Relaxed structures from a DFT study of these cases:
- an O vacancy with added N near the interface of amorphous Al2O3 on amorphous InGaZnO4
- an O vacancy near the interface of amorphous Al2O3 on amorphous InGaZnO4

They can include metastable forms and reference structures, such as a clean host or a free molecule. Learned potentials proposed many of the starting structures, and made any amorphous part.

A periodic cell (Al52Ga20In20NO157Zn20, charge +1), relaxed in r2SCAN:
270
Lattice="11 0 0 0 11 0 0 0 25.6374" pbc="T T T"
Ga 8.408 3.759 0.18
O 7.441 9.459 0.2
O 10.718 9.381 0.265
In 2.556 4.016 0.444
O 5.811 7.097 0.631
Zn 3.461 0.591 0.708
Zn 6.879 0.233 0.782
O 9.078 5.343 1.049
Ga 5.716 5.214 1.075
In 3.723 7.507 1.072
O 1.604 7.63 1.1
O 5.777 3.182 1.156
O 3.875 5.358 1.327
O 0.208 0.898 1.426
In 10.986 6.276 1.43
In 8.983 8.904 1.373
Zn 1.32 9.525 1.525
O 3.236 9.835 1.535
O 2.933 2.245 1.636
O 9.057 2.704 1.579
Zn 10.943 2.963 1.637
O 0.966 4.491 2.15
O 5.693 0.302 2.378
O 8.579 10.662 2.459
Ga 5.746 2.134 2.596
O 9.457 7.471 2.779
Ga 10.269 0.289 2.888
O 6.392 5.523 2.867
Zn 8.389 5.663 2.902
O 4.316 7.711 3.09
O 0.298 9.723 3.342
Ga 2.785 2.078 3.446
Zn 8.829 2.838 3.513
In 4.17 9.898 3.45
O 0.931 6.734 3.62
O 7.115 2.1 3.819
O 4.533 2.724 3.889
Zn 4.948 4.734 3.979
Ga 1.316 4.89 3.973
O 2.831 0.4 4.123
Ga 10.674 8.044 4.063
O 9.32 4.537 4.248
Zn 2.808 7.151 4.19
In 7.269 10.945 4.194
O 10.101 1.421 4.323
O 1.549 3.035 4.377
In 6.01 7.35 4.365
O 3.152 5.234 4.54
O 5.915 9.417 4.484
Zn 1.49 10.245 4.926
O 2.831 8.852 5.064
O 7.838 6.9 5.175
Ga 5.622 2.462 5.531
O 6.111 4.253 5.547
O 8.704 10.043 5.462
Zn 0.058 3.051 5.69
O 10.656 8.201 5.85
O 0.829 4.989 5.882
O 6.498 0.931 5.955
In 8.264 4.955 5.988
O 4.95 6.849 6.136
In 9.71 0.593 6.364
In 2.741 4.121 6.417
O 4.035 2.367 6.585
In 8.638 8.252 6.672
O 0.785 10.806 6.673
O 9.514 2.683 6.801
Zn 0.267 6.57 6.805
In 3.785 8.351 6.896
Zn 2.625 0.978 7.103
O 1.382 2.615 7.208
O 4.072 10.44 7.28
Zn 5.612 5.447 7.384
O 9.411 6.299 7.417
O 1.714 7.726 7.615
In 6.301 10.853 7.684
O 7.375 4.468 7.819
Ga 0.764 9.34 7.845
O 7.014 8.864 7.852
O 3.968 4.54 8.045
O 8.426 0.449 8.079
In 8.056 2.567 8.458
O 6.035 1.903 8.621
Ga 4.365 2.741 8.556
O 10.078 9.061 8.609
In 0.274 3.091 8.918
Zn 8.506 5.53 9.037
O 4.141 8.372 9.022
O 3.258 1.217 9.107
Ga 3.815 10.266 9.186
O 5.895 6.155 9.272
O 1.893 9.812 9.318
O 10.918 1.149 9.573
O 9.417 3.794 9.593
Zn 2.248 7.661 9.587
In 6.242 8.184 9.677
O 5.622 10.44 9.81
In 9.33 10.91 9.918
O 1.773 3.93 10.027
Ga 9.983 7.904 10.134
Zn 1.605 0.524 10.17
O 8.317 7.073 10.23
O 4.567 3.428 10.384
Ga 4.691 5.3 10.35
O 0.497 6.942 10.37
Zn 6.079 1.311 10.546
O 8.041 1.486 10.552
O 3.204 6.442 10.768
Ga 2.926 3.002 11.222
O 9.775 9.39 11.282
In 1.283 5.374 11.596
O 2.186 1.412 11.734
In 9.165 2.812 11.697
O 3.372 9.375 11.838
O 5.891 8.513 11.944
O 5.451 5.946 12.018
Zn 7.541 6.27 11.962
Ga 4.228 7.527 11.986
O 10.944 3.716 12.125
O 5.219 1.248 12.246
O 8.141 4.521 12.39
Zn 5.002 10.35 12.372
O 2.884 4.251 12.539
O 10.153 1.137 12.807
Ga 0.975 1.297 13.105
Ga 9.813 8.929 13.075
O 8.312 7.749 13.191
Ga 2.293 9.131 13.338
Zn 4.388 4.915 13.448
O 0.567 8.259 13.408
O 3.275 7.353 13.52
Ga 5.948 2.046 13.697
O 0.646 5.572 13.664
O 7.806 2.191 13.783
Ga 6.708 8.445 13.756
Al 0.001 3.978 13.876
O 1.523 10.762 13.946
O 5.898 3.849 14.027
Al 7.78 4.066 14.06
O 6.268 10.2 14.054
O 1.026 2.632 14.349
Al 0.691 6.965 14.645
O 9.507 9.925 14.566
In 9.32 1.057 14.801
O 9.498 3.859 14.838
O 7.495 5.581 15.039
O 3.119 9.235 15.116
O 5.77 7.617 15.219
Al 3.681 7.513 15.331
O 5.347 1.451 15.384
O 4.167 5.699 15.362
O 10.241 7.22 15.59
Al 1.952 10.434 15.683
Al 6.215 10.928 15.664
Al 5.867 5.68 15.844
O 2.008 6.762 15.757
O 3.09 3.398 15.867
Al 8.689 6.466 16.048
Al 9.854 8.96 16.02
Al 1.405 2.527 16.12
Al 2.513 5.053 16.127
O 7.859 0.275 16.237
O 2.248 1 16.328
O 10.552 1.875 16.425
Al 4.621 2.752 16.429
O 0.721 4.257 16.44
O 8.23 8.226 16.363
O 0.467 9.664 16.404
Al 9.87 3.571 16.695
O 5.781 4.088 16.796
O 5.569 9.759 16.802
Al 6.551 8.22 16.929
O 8.109 2.77 17.225
O 8.952 5.125 17.202
O 4.006 7.685 17.286
O 6.677 6.392 17.378
Al 7.331 4.281 17.63
O 2.739 10.153 17.716
Al 7.95 1.122 17.789
Al 4.224 9.329 17.847
O 4.313 1.899 17.932
O 2.629 5.223 17.892
O 1.548 2.519 18.145
Al 0.992 9.562 18.118
Al 2.65 1.03 18.171
Al 2.795 6.891 18.33
Al 1.162 4.311 18.501
O 10.286 3.465 18.586
O 1.403 7.916 18.56
O 10.225 9.065 18.627
O 6.53 0.515 18.68
O 6.816 8.502 18.716
O 9.363 0.795 18.8
Al 10.92 1.787 18.773
O 0.884 0.178 18.906
O 0.126 5.707 18.942
Al 7.257 6.785 19.13
O 7.519 4.681 19.347
Al 9.48 5.005 19.309
Al 10.728 7.407 19.291
O 8.976 6.797 19.391
Al 5.13 1.464 19.46
O 4.625 9.341 19.629
Al 9.547 10.285 19.709
Al 6.453 9.956 19.798
O 3.402 0.825 19.911
O 3.538 6.756 19.93
O 1.907 4.242 20.291
O 6.015 6.367 20.331
O 5.99 2.782 20.418
O 0.465 1.885 20.572
O 8.05 10.181 20.553
Al 4.928 7.748 20.703
Al 1.01 0.159 20.778
Al 6.178 4.609 20.753
O 2.103 9.713 20.85
O 5.632 0.317 20.937
Al 3.009 5.446 20.978
O 0.17 7.446 21.009
Al 3.795 10.391 20.984
O 9.751 4.723 21.104
O 10.497 10.311 21.157
Al 1.362 3.048 21.475
O 6.288 8.739 21.462
O 4.419 4.543 21.597
Al 6.544 1.672 21.749
Al 0.16 5.789 21.828
Al 1.744 8.134 21.752
O 3.723 8.293 21.962
O 1.971 6.298 22.126
Al 7.68 9.542 22.143
O 8.246 2.139 22.249
Al 8.805 3.869 22.339
O 7.229 4.716 22.266
O 2.737 2.414 22.469
O 1.087 0.333 22.596
O 0.617 4.092 22.65
O 3.912 10.902 22.804
Al 4.167 3.359 22.893
Al 10.759 10.108 22.944
O 9.151 9.091 23.042
O 5.622 2.346 23.12
O 7.104 0.002 23.152
Al 2.529 0.848 23.324
O 0.892 8.655 23.345
O 10.301 6.141 23.38
O 5.262 6.422 23.478
Al 4.282 7.808 23.533
Al 6.759 5.671 23.686
Al 8.419 1.202 23.794
Al 5.373 10.775 23.797
Al 9.45 7.568 23.905
O 9.299 3.813 24.101
O 10.037 0.55 24.172
Al 0.006 4.474 24.239
O 7.746 7.099 24.185
O 5.391 9.058 24.216
O 4.071 3.491 24.656
O 3.033 7.675 24.695
Al 1.272 7.479 24.825
O 2.034 0.691 24.979
Al 5.718 2.618 25.024
O 6.742 4.543 25.098
Al 6.588 8.116 25.112
O 5.156 0.791 25.246
O 7.511 1.89 25.158
O 1.095 5.584 25.169
Al 0.363 1.188 25.288
O 0.563 3.006 25.3
N 10.401 7.904 25.494

A periodic cell (Al52Ga20In20NO157Zn20, charge +3, net moment 2 μB), relaxed in r2SCAN:
270
Lattice="11 0 0 0 11 0 0 0 25.6374" pbc="T T T"
O 9.918 6.894 0.045
O 0.248 9.697 0.144
O 7.809 9.344 0.18
In 2.818 3.947 0.587
O 5.958 7.228 0.565
Zn 3.591 0.453 0.746
In 3.827 7.579 1.045
O 1.561 7.668 0.997
O 5.892 3.2 1.079
Ga 5.893 5.343 1.086
In 9.551 8.828 1.164
O 4.032 5.463 1.311
Zn 0.072 2.854 1.446
O 0.061 0.911 1.542
O 9.306 3.792 1.488
In 0.402 6.024 1.492
Zn 7.061 10.47 1.529
O 3.373 9.682 1.581
O 3.051 2.136 1.653
Zn 1.511 9.513 1.802
O 5.492 0.249 2.157
O 1.145 4.249 2.274
Ga 5.899 2.028 2.461
O 9.78 7.238 2.621
O 8.8 10.278 2.579
O 6.575 5.534 2.858
Ga 10.373 0.194 3.076
O 4.503 7.691 3.099
O 7.484 1.737 3.314
Zn 8.494 5.84 3.303
Zn 8.955 2.911 3.351
O 0.43 9.617 3.428
Ga 2.976 1.98 3.481
In 4.364 9.853 3.516
O 1.222 6.605 3.572
O 4.775 2.589 3.859
Zn 5.154 4.674 4.001
Ga 10.888 7.834 4.029
O 2.928 0.272 4.085
Ga 1.479 4.738 4.061
O 10.104 1.484 4.308
O 9.43 4.46 4.334
Zn 3.077 7.021 4.266
O 6.287 9.482 4.277
In 6.18 7.403 4.395
O 1.786 2.891 4.497
In 7.725 10.985 4.512
O 3.33 5.101 4.574
Zn 1.66 10.099 4.997
O 8.036 6.84 5.105
O 3.053 8.752 5.112
O 6.309 4.109 5.498
Ga 5.632 2.399 5.617
Zn 0.098 2.701 5.622
O 10.793 8.006 5.794
O 0.875 4.836 5.88
O 9.021 10.129 5.858
O 6.686 0.991 6.026
In 8.379 4.852 6.075
O 5.131 6.782 6.127
In 2.756 3.964 6.429
O 4.07 2.242 6.59
In 8.804 8.186 6.745
O 1.02 10.639 6.746
Zn 0.355 6.411 6.826
In 3.943 8.232 6.979
Zn 2.715 0.825 7.121
O 9.672 2.541 7.074
In 9.986 0.398 7.2
O 1.429 2.445 7.201
Zn 5.664 5.388 7.435
O 9.483 6.194 7.45
O 4.224 10.333 7.351
O 1.869 7.521 7.611
O 7.018 8.767 7.777
Ga 0.927 9.117 7.831
In 6.374 10.806 7.764
O 7.397 4.43 7.862
O 4.01 4.456 8.017
O 10.19 8.903 8.442
O 8.335 0.358 8.516
O 5.992 1.857 8.63
In 8.004 2.542 8.562
Ga 4.332 2.673 8.579
In 0.209 3.066 8.79
O 3.278 1.119 9.108
Zn 8.514 5.524 9.084
O 4.213 8.266 9.1
O 10.839 0.984 9.283
O 5.922 6.071 9.334
O 1.955 9.68 9.332
Ga 3.865 10.157 9.267
Zn 2.26 7.537 9.611
O 9.433 3.827 9.654
In 6.318 8.129 9.661
O 5.641 10.39 9.934
Zn 1.557 0.47 9.978
O 1.663 3.877 10.005
Ga 9.988 7.941 10.06
O 8.307 7.107 10.222
O 4.488 3.371 10.412
Ga 4.68 5.242 10.382
O 0.46 6.916 10.361
In 9.271 0.224 10.504
Zn 5.947 1.372 10.574
O 7.859 1.78 10.691
O 3.162 6.331 10.803
Ga 2.819 2.96 11.203
O 9.732 9.364 11.257
O 2.044 1.351 11.588
In 1.18 5.313 11.584
In 9.106 3.083 11.7
O 3.378 9.326 11.786
Zn 7.452 6.381 11.971
Ga 4.188 7.476 11.983
O 5.886 8.42 11.987
O 5.372 5.891 12.067
O 5.083 1.216 12.264
O 10.96 3.614 12.271
Zn 5.032 10.299 12.264
O 10.007 1.018 12.45
O 8.055 4.665 12.456
O 2.745 4.135 12.595
Ga 0.814 1.239 12.913
Ga 9.77 8.927 13.048
O 8.276 7.773 13.261
Ga 2.257 9.14 13.261
Zn 4.272 4.852 13.432
O 0.517 8.287 13.351
O 3.189 7.367 13.505
O 0.519 5.602 13.597
Ga 5.87 2.014 13.671
O 7.732 2.199 13.732
Ga 6.646 8.453 13.783
O 1.422 10.748 13.834
O 5.795 3.815 14.046
O 6.244 10.212 14.05
Al 0.009 3.982 14.057
Al 7.654 4.076 14.065
O 0.663 2.32 14.365
O 9.49 10.03 14.499
Al 0.617 6.996 14.566
In 9.285 1.156 14.729
O 9.358 3.784 14.819
O 7.377 5.591 15.042
O 3.01 9.261 15.098
O 5.67 7.62 15.231
Al 3.553 7.532 15.308
O 5.288 1.455 15.379
O 4.033 5.707 15.356
O 10.162 7.287 15.502
Al 1.801 10.448 15.574
Al 6.178 10.951 15.648
O 1.884 6.798 15.734
O 2.98 3.396 15.807
Al 5.737 5.709 15.816
Al 8.626 6.516 15.937
Al 9.759 9.015 15.93
O 0.6 4.261 15.953
Al 1.321 2.507 16.064
Al 2.352 5.061 16.056
O 7.831 0.345 16.2
O 2.141 0.971 16.304
O 8.143 8.265 16.302
Al 4.542 2.779 16.363
O 0.362 9.674 16.41
O 10.486 1.936 16.595
Al 9.773 3.646 16.638
O 5.679 4.119 16.785
O 5.506 9.779 16.784
Al 6.472 8.235 16.888
O 8.912 5.206 17.113
O 8.058 2.877 17.214
O 3.847 7.717 17.255
O 6.563 6.398 17.374
Al 7.255 4.393 17.559
Al 7.882 1.222 17.732
O 2.292 5.288 17.844
Al 4.13 9.359 17.791
O 2.639 10.158 17.781
O 4.215 1.929 17.874
Al 2.563 1.059 18.113
O 1.509 2.624 18.053
Al 0.888 9.588 18.124
Al 2.639 6.939 18.303
O 10.333 3.668 18.531
O 6.454 0.603 18.601
Al 10.847 1.863 18.571
O 1.22 7.921 18.716
O 6.748 8.522 18.68
O 10.125 9.144 18.711
O 0.804 0.26 18.83
O 9.274 0.954 18.787
Al 1.159 4.283 18.784
Al 7.178 6.803 19.066
O 8.915 6.769 19.179
O 7.467 4.715 19.312
Al 5.064 1.57 19.389
Al 9.37 5.007 19.371
Al 10.524 7.503 19.436
O 0.165 5.718 19.58
O 4.569 9.422 19.578
Al 6.396 10.033 19.686
Al 9.489 10.462 19.677
O 3.586 6.772 19.802
O 3.275 0.965 19.898
O 2.09 4.188 20.346
O 0.479 2.036 20.448
O 5.917 2.85 20.391
O 6.037 6.422 20.373
O 7.972 10.333 20.475
Al 4.921 7.82 20.608
Al 1.043 0.31 20.679
Al 6.131 4.65 20.75
O 5.546 0.401 20.849
O 2.136 9.807 20.836
Al 3.032 5.561 20.947
Al 3.808 10.567 20.905
O 10.516 10.465 21.055
O 9.57 4.716 21.178
O 10.287 7.368 21.283
O 6.24 8.837 21.36
Al 1.45 3.001 21.51
Al 0.144 5.692 21.493
O 4.399 4.664 21.647
Al 6.488 1.712 21.712
O 1.749 6.552 21.74
Al 1.972 8.35 21.859
O 3.775 8.183 21.982
Al 7.558 9.707 22.05
O 8.224 2.103 22.203
O 7.137 4.675 22.292
Al 8.699 3.808 22.363
O 1.073 0.563 22.51
O 2.781 2.468 22.591
O 0.664 4.191 22.562
Al 9.282 7.55 22.728
O 3.885 10.875 22.748
Al 10.698 10.314 22.804
Al 4.206 3.45 22.936
O 9.072 9.267 22.851
O 7.007 0.086 23.085
O 5.623 2.397 23.088
O 0.907 8.954 23.193
Al 2.53 0.85 23.376
Al 6.72 5.724 23.65
O 5.155 6.36 23.647
O 10.396 6.411 23.589
Al 4.363 7.856 23.594
O 7.758 7.196 23.686
Al 8.38 1.143 23.751
Al 5.333 10.771 23.777
O 9.399 3.903 24.01
O 9.947 0.403 24.107
O 5.564 9.069 24.161
Al 0.204 3.952 24.255
O 4.196 3.547 24.692
N 10.756 7.122 24.667
O 3.021 8.057 24.661
Al 1.288 8.391 24.905
O 2.104 0.416 25.002
O 7.566 2.05 25.024
Al 5.686 2.478 25.023
Al 6.835 8.143 25
O 5.075 0.801 25.139
O 0.421 2.455 25.142
O 7.014 4.885 25.199
O 1.144 4.979 25.346
Al 0.348 0.647 25.396
Ga 8.357 3.653 25.59

A periodic cell (Al52Ga20In20NO157Zn20, charge +3, net moment 2 μB), relaxed in r2SCAN:
270
Lattice="11 0 0 0 11 0 0 0 25.6374" pbc="T T T"
O 9.54 6.399 0.073
O 7.649 9.531 0.156
O 0.268 9.913 0.201
In 2.705 3.995 0.445
O 5.915 7.312 0.608
Zn 3.519 0.568 0.755
Zn 6.513 10.762 0.927
Ga 5.837 5.411 1.032
In 3.805 7.635 1.023
O 1.481 7.826 1.004
O 5.907 3.252 1.068
In 9.432 9.172 1.129
O 3.968 5.498 1.22
Zn 10.952 3.049 1.394
O 0.046 1.109 1.539
O 9.157 3.857 1.505
In 0.379 6.16 1.455
O 3.04 2.255 1.628
O 3.368 9.784 1.58
Zn 1.504 9.674 1.855
O 5.464 0.394 2.306
O 1.054 4.379 2.271
Ga 5.909 2.174 2.52
O 9.742 7.43 2.508
O 8.837 10.477 2.635
O 6.516 5.617 2.833
Ga 10.392 0.371 3.087
O 4.429 7.764 3.083
Zn 8.46 5.973 3.22
Ga 2.953 2.082 3.45
Zn 8.944 3.024 3.374
O 7.424 1.929 3.48
O 0.426 9.76 3.45
In 4.323 9.936 3.536
O 1.148 6.721 3.554
O 4.727 2.717 3.869
Ga 1.425 4.84 4.042
Zn 5.096 4.768 3.992
Ga 10.814 7.975 3.963
O 2.874 0.369 4.054
Zn 2.99 7.129 4.245
O 10.141 1.649 4.327
O 9.394 4.627 4.293
In 7.631 0.015 4.399
In 6.112 7.453 4.361
O 6.177 9.524 4.4
O 1.793 3.004 4.487
O 3.279 5.223 4.56
O 7.992 6.95 5.039
Zn 1.635 10.198 5.015
O 3.018 8.845 5.109
O 6.259 4.21 5.498
Ga 5.642 2.468 5.6
Zn 0.113 2.803 5.642
O 10.729 8.083 5.734
O 8.955 10.215 5.8
O 0.85 4.909 5.872
O 6.654 1.027 5.994
In 8.325 4.973 6.026
O 5.106 6.834 6.117
In 2.756 4.029 6.394
O 4.073 2.304 6.578
In 8.771 8.278 6.707
Zn 0.313 6.506 6.771
O 0.985 10.704 6.759
In 3.925 8.289 6.958
In 9.947 0.464 7.133
Zn 2.71 0.893 7.124
O 9.681 2.593 7.085
O 1.438 2.517 7.193
O 4.195 10.384 7.335
Zn 5.646 5.429 7.421
O 9.437 6.278 7.403
O 1.835 7.597 7.582
In 6.365 10.85 7.728
O 7.404 4.468 7.826
O 7.004 8.809 7.77
Ga 0.912 9.194 7.866
O 3.991 4.502 8.005
O 10.174 8.933 8.437
O 8.334 0.394 8.483
O 5.993 1.899 8.624
In 8.004 2.585 8.562
Ga 4.33 2.716 8.569
In 0.205 3.091 8.796
O 3.274 1.158 9.099
Zn 8.517 5.554 9.053
O 4.195 8.298 9.071
O 10.848 1.005 9.248
O 5.911 6.104 9.311
O 1.953 9.724 9.35
Ga 3.861 10.192 9.254
Zn 2.26 7.544 9.588
O 9.43 3.863 9.657
In 6.306 8.161 9.658
O 5.646 10.41 9.885
Zn 1.556 0.52 9.987
O 1.656 3.89 10.016
Ga 9.985 7.947 10.049
O 8.303 7.119 10.206
O 0.46 6.918 10.337
O 4.481 3.395 10.399
Ga 4.684 5.262 10.372
In 9.29 0.225 10.469
Zn 5.962 1.364 10.566
O 7.874 1.786 10.668
O 3.169 6.351 10.787
Ga 2.821 2.979 11.214
O 9.733 9.364 11.245
O 2.072 1.359 11.606
In 1.174 5.321 11.601
In 9.123 3.059 11.716
O 3.387 9.32 11.797
O 5.395 5.891 12.05
Zn 7.475 6.368 11.969
Ga 4.205 7.477 11.98
O 5.895 8.432 11.973
O 5.126 1.207 12.267
O 10.978 3.591 12.285
Zn 5.017 10.298 12.326
O 10.036 0.99 12.387
O 8.095 4.661 12.472
O 2.761 4.16 12.597
Ga 0.822 1.199 12.917
Ga 9.777 8.929 13.043
O 8.282 7.772 13.244
Ga 2.262 9.103 13.268
Zn 4.309 4.844 13.435
O 0.515 8.257 13.351
O 3.211 7.329 13.495
O 0.492 5.582 13.599
Ga 5.909 1.993 13.689
O 7.777 2.175 13.732
Ga 6.655 8.43 13.795
O 1.439 10.714 13.838
O 5.835 3.798 14.029
Al 0.011 3.952 14.08
Al 7.684 4.064 14.079
O 6.234 10.185 14.068
O 0.627 2.263 14.379
O 9.489 10.018 14.502
Al 0.612 6.968 14.578
In 9.302 1.143 14.793
O 9.364 3.764 14.861
O 7.406 5.563 15.074
O 3.029 9.215 15.086
O 5.698 7.585 15.244
Al 3.575 7.488 15.306
O 5.311 1.433 15.389
O 4.063 5.666 15.353
O 10.162 7.256 15.517
Al 1.83 10.401 15.588
O 1.905 6.747 15.713
Al 6.179 10.916 15.675
O 3.002 3.347 15.805
Al 5.762 5.683 15.845
O 0.623 4.213 15.94
Al 9.767 8.99 15.931
Al 2.371 5.01 16.044
Al 8.634 6.487 15.995
Al 1.335 2.459 16.077
O 7.825 0.322 16.23
O 2.167 0.931 16.293
O 8.162 8.246 16.335
Al 4.552 2.734 16.402
O 0.372 9.637 16.396
O 10.476 1.886 16.612
Al 9.781 3.607 16.683
O 5.692 4.086 16.804
O 5.52 9.735 16.806
Al 6.498 8.202 16.94
O 8.944 5.187 17.181
O 8.064 2.834 17.273
O 3.885 7.653 17.252
O 6.621 6.361 17.401
Al 7.264 4.36 17.599
O 2.653 10.092 17.735
Al 7.875 1.163 17.789
O 2.305 5.221 17.825
Al 4.147 9.297 17.811
O 4.237 1.855 17.902
O 1.517 2.561 18.037
Al 2.567 0.988 18.119
Al 0.9 9.534 18.111
Al 2.677 6.859 18.29
O 10.358 3.612 18.533
Al 10.846 1.787 18.593
O 1.265 7.853 18.635
O 6.484 0.502 18.689
O 6.765 8.466 18.728
O 10.17 9.092 18.734
O 0.834 0.206 18.799
O 9.265 0.853 18.831
Al 1.185 4.215 18.789
Al 7.223 6.762 19.142
O 7.483 4.694 19.341
Al 5.058 1.45 19.432
Al 9.414 4.959 19.409
O 8.971 6.75 19.387
Al 10.637 7.458 19.452
O 0.211 5.651 19.63
O 4.544 9.323 19.593
Al 9.425 10.343 19.732
O 3.571 6.67 19.812
Al 6.396 9.917 19.835
O 3.287 0.824 19.907
O 2.167 4.05 20.296
O 0.501 1.954 20.425
O 5.942 2.763 20.401
O 6.012 6.361 20.383
Al 4.859 7.729 20.642
O 7.985 10.048 20.624
Al 1.021 0.232 20.657
Al 6.154 4.588 20.756
O 2.025 9.712 20.824
O 5.543 0.298 20.908
Al 3.076 5.412 20.944
Al 3.741 10.387 20.946
O 9.597 4.572 21.142
O 10.456 10.537 21.084
O 10.906 7.669 21.231
O 6.127 8.751 21.44
Al 1.491 2.9 21.468
O 4.458 4.546 21.64
Al 0.182 5.54 21.609
Al 6.523 1.613 21.683
Al 1.746 8.138 21.692
O 1.872 6.318 21.837
O 3.63 8.226 21.931
O 8.184 2.099 22.227
Al 7.597 9.296 22.245
O 7.105 4.691 22.326
Al 8.669 3.829 22.387
O 1.084 0.461 22.531
O 2.836 2.367 22.511
O 0.711 3.998 22.541
Al 10.628 10.411 22.826
O 3.849 10.821 22.773
Al 4.245 3.326 22.897
O 9.244 9.186 22.928
Al 10.204 7.713 22.954
O 5.592 2.16 23.111
O 7.1 10.925 23.133
O 10.489 6.039 23.214
Al 2.533 0.829 23.347
O 0.736 8.771 23.329
Al 4.267 7.935 23.54
Al 6.649 5.893 23.576
O 5.012 6.401 23.608
O 7.518 7.451 23.642
Al 5.364 10.826 23.694
Al 8.343 1.141 23.752
O 9.334 3.849 24.042
O 9.96 0.53 24.139
Al 0.105 4.328 24.162
O 5.428 9.142 24.209
O 4.185 3.449 24.657
O 3.013 8.203 24.715
O 2.103 0.537 25.001
Al 5.685 2.462 25.045
Al 6.727 8.239 25.009
Al 1.355 8.649 25.022
O 7.525 2.042 25.052
O 6.933 4.975 25.14
O 5.19 0.709 25.247
O 0.516 2.735 25.156
N 9.79 7.515 25.227
O 1.145 5.231 25.323
Al 0.36 0.903 25.387
Ga 8.259 3.722 25.568
